Relaxed surfaces of FePtSb4 (P21/c)

Miller indices refer to the conventional cell with roughly a = 6.6 Å, b = 6.5 Å, c = 6.6 Å, beta = 113.3°. A slab's termination, or an adsorbate's site, needn't be the most stable one. Unless it was free, the lattice is the bulk crystal's, which may come from another functional.

A (100) slab (4 Fe, 4 Pt and 16 Sb atoms, net moment 0.5 μB), relaxed in r2SCAN with the first 12 atoms held:
24
Lattice="6.5271 0 0 0 6.6617 0 0 0 24.7586" pbc="T T F"
Sb 4.216 1.659 10.375
Sb 5.574 4.99 10.375
Fe 0 2.598 10.918
Fe 3.264 5.929 10.918
Sb 0.953 0.207 11.461
Sb 2.311 3.538 11.461
Sb 5.671 3.002 13.298
Sb 4.119 6.333 13.298
Pt 0 0.566 13.997
Pt 3.264 3.897 13.997
Sb 2.408 1.462 14.695
Sb 0.856 4.793 14.695
Sb 5.637 0 7.21
Sb 4.159 3.324 7.197
Pt 3.323 0.988 8.062
Pt 6.466 4.315 8.062
Sb 0.84 1.874 8.444
Sb 2.421 5.206 8.405
Sb 5.66 1.145 16.62
Sb 4.131 4.477 16.618
Fe 3.222 2.098 16.983
Fe 0.043 5.432 16.982
Sb 0.936 3.11 17.679
Sb 2.327 6.439 17.688

A (001) slab (8 Fe, 8 Pt and 32 Sb atoms), relaxed in r2SCAN with the first 24 atoms held:
48
Lattice="6.5271 0 0 0 13.3669 0 0 0 24.7953" pbc="T T F"
Sb 4.216 0.866 10.209
Sb 4.216 7.549 10.209
Sb 5.671 4.334 10.31
Sb 5.671 11.017 10.31
Fe 0 0 10.863
Pt 3.264 3.342 10.863
Fe 0 6.683 10.863
Pt 3.264 10.025 10.863
Sb 0.856 2.35 11.416
Sb 0.856 9.033 11.416
Sb 2.311 5.818 11.518
Sb 2.311 12.501 11.518
Sb 5.574 6.254 13.278
Sb 5.574 12.938 13.278
Sb 4.119 3.039 13.379
Sb 4.119 9.722 13.379
Pt 0 2.047 13.932
Fe 3.264 5.389 13.932
Pt 0 8.73 13.932
Fe 3.264 12.072 13.932
Sb 2.408 1.055 14.485
Sb 2.408 7.738 14.485
Sb 0.953 4.523 14.586
Sb 0.953 11.206 14.586
Sb 5.611 2.606 7.181
Sb 4.167 5.982 7.183
Sb 5.611 9.289 7.181
Sb 4.167 12.665 7.183
Fe 3.334 1.614 7.961
Pt 6.495 4.957 7.967
Fe 3.334 8.298 7.961
Pt 6.495 11.641 7.967
Sb 0.886 0.712 8.348
Sb 2.444 4 8.285
Sb 0.886 7.395 8.348
Sb 2.444 10.683 8.285
Sb 4.15 4.677 16.447
Sb 4.15 11.36 16.447
Sb 5.707 1.389 16.51
Sb 5.707 8.072 16.51
Pt 3.231 0.432 16.828
Fe 0.07 3.774 16.834
Pt 3.231 7.115 16.828
Fe 0.07 10.458 16.834
Sb 2.348 2.783 17.614
Sb 0.903 6.09 17.612
Sb 2.348 9.466 17.614
Sb 0.903 12.774 17.612

A (010) slab (8 Fe, 8 Pt and 32 Sb atoms), relaxed in r2SCAN with the first 24 atoms held:
48
Lattice="6.6617 0 0 -1.4653 12.3155 0 0 0 25.9763" pbc="T T F"
Sb 4.99 5.615 10.404
Sb 0.926 11.772 10.404
Sb 0.404 2.38 10.501
Sb 3.002 8.538 10.501
Fe 0 0 11.356
Pt 4.63 3.079 11.356
Fe 2.598 6.158 11.356
Pt 0.566 9.237 11.356
Sb 2.194 3.778 12.212
Sb 4.793 9.935 12.212
Sb 4.27 0.543 12.309
Sb 0.207 6.701 12.309
Sb 0.939 0.543 13.667
Sb 3.538 6.701 13.667
Sb 5.525 3.778 13.764
Sb 1.462 9.935 13.764
Fe 3.331 0 14.62
Pt 1.299 3.079 14.62
Fe -0.733 6.158 14.62
Pt 3.897 9.237 14.62
Sb 3.735 2.38 15.476
Sb -0.329 8.538 15.476
Sb 1.659 5.615 15.573
Sb 4.257 11.772 15.573
Sb 5.573 3.717 6.93
Sb 1.509 9.875 6.93
Sb 1.242 0.797 7.039
Sb 3.841 6.955 7.039
Fe -0.58 5.997 8.12
Fe 2.018 12.155 8.12
Pt 1.201 3.265 8.177
Pt 3.799 9.423 8.177
Sb 3.717 2.446 8.793
Sb -0.347 8.604 8.793
Sb 1.925 5.707 8.897
Sb 4.524 11.865 8.897
Sb 5.256 5.707 17.079
Sb 1.193 11.865 17.079
Sb 0.386 2.446 17.184
Sb 2.984 8.604 17.184
Pt 4.532 3.265 17.799
Pt 0.469 9.423 17.799
Fe 2.751 5.997 17.857
Fe -1.312 12.155 17.857
Sb 4.573 0.797 18.937
Sb 0.51 6.955 18.937
Sb 2.242 3.717 19.046
Sb 4.84 9.875 19.046

A (21-1) slab (16 Fe, 16 Pt and 64 Sb atoms), relaxed in r2SCAN with the first 36 atoms held:
96
Lattice="9.3264 0 0 3.331 19.4174 0 0 0 26.1081" pbc="T T F"
Sb 7.56 0.335 11.17
Sb 9.226 10.044 11.17
Sb 7.392 6.84 11.422
Sb 9.058 16.549 11.422
Pt 5.068 5.552 11.576
Pt 9.731 5.552 11.576
Pt 6.733 15.261 11.576
Pt 11.397 15.261 11.576
Sb 2.743 4.263 11.729
Sb 4.409 13.972 11.729
Sb 0.91 1.06 11.981
Sb 2.575 10.769 11.981
Sb 6.209 3.318 12.504
Sb 7.874 13.027 12.504
Sb 4.239 0.008 12.844
Sb 5.905 9.716 12.844
Fe 3.617 8.604 13.054
Fe 8.28 8.604 13.054
Fe 5.282 18.313 13.054
Fe 9.945 18.313 13.054
Sb 1.328 7.492 13.264
Sb 2.994 17.2 13.264
Sb 8.685 4.181 13.604
Sb 10.351 13.89 13.604
Sb 4.658 6.439 14.127
Sb 6.323 16.148 14.127
Sb 2.824 3.236 14.379
Sb 4.49 12.945 14.379
Pt 0.5 1.947 14.533
Pt 5.163 1.947 14.533
Pt 2.165 11.656 14.533
Pt 6.829 11.656 14.533
Sb 7.502 0.659 14.686
Sb 9.167 10.367 14.686
Sb 7.334 7.164 14.938
Sb 8.999 16.873 14.938
Sb 8.93 3.57 6.327
Sb 7.097 1.657 7.627
Sb 9.258 15.031 7.568
Sb 3 3.131 7.777
Sb 7.516 10.598 7.853
Sb 4.187 13.905 8.122
Fe 0.971 4.634 8.226
Fe 7.647 4.843 8.168
Sb 1.186 0.527 8.352
Sb 2.768 10.325 8.49
Sb 7.384 7.603 8.641
Sb 9.126 17.639 8.726
Pt 11.479 18.87 8.741
Pt 5.241 9.224 8.819
Pt 9.626 9.174 8.776
Pt 6.787 18.765 8.887
Sb 5.278 4.56 9.066
Sb 6.969 14.212 9.083
Sb 1.441 6.903 9.432
Sb 3.141 16.468 9.433
Sb 10.417 13.429 9.779
Fe 1.946 2.42 10.041
Fe 8.142 12.081 10.028
Fe 3.476 12.295 10.003
Fe 6.578 2.509 10.053
Sb 8.901 3.504 10.057
Sb 4.307 1.39 10.298
Sb 5.796 11.206 10.409
Sb 3.928 7.755 10.577
Sb 5.523 17.42 10.664
Sb 3.376 9.497 15.444
Sb 4.97 19.161 15.531
Sb 3.103 15.711 15.699
Sb 1.262 6.111 15.812
Sb 5.993 3.996 16.048
Fe 8.318 4.989 16.057
Fe 3.622 5.079 16.066
Fe 5.422 14.621 16.105
Fe 10.082 14.836 16.081
Sb 7.808 13.488 16.329
Sb 4.126 0.594 16.675
Sb 5.757 10.448 16.675
Sb 9.617 2.939 17.042
Sb 11.256 12.705 17.025
Pt 2.111 8.153 17.222
Pt 3.658 17.693 17.289
Pt 8.599 17.741 17.332
Pt 6.746 8.047 17.367
Sb 9.098 9.278 17.382
Sb 10.841 19.313 17.467
Sb 6.13 16.591 17.618
Sb 4.38 6.972 17.755
Fe 7.247 2.651 17.935
Fe 4.597 2.864 17.877
Sb 4.712 13.01 17.986
Sb 2.571 4.37 18.332
Sb 10.71 16.318 18.256
Sb 7.799 5.843 18.483
Sb 8.967 11.886 18.541
Sb 5.966 3.925 19.777
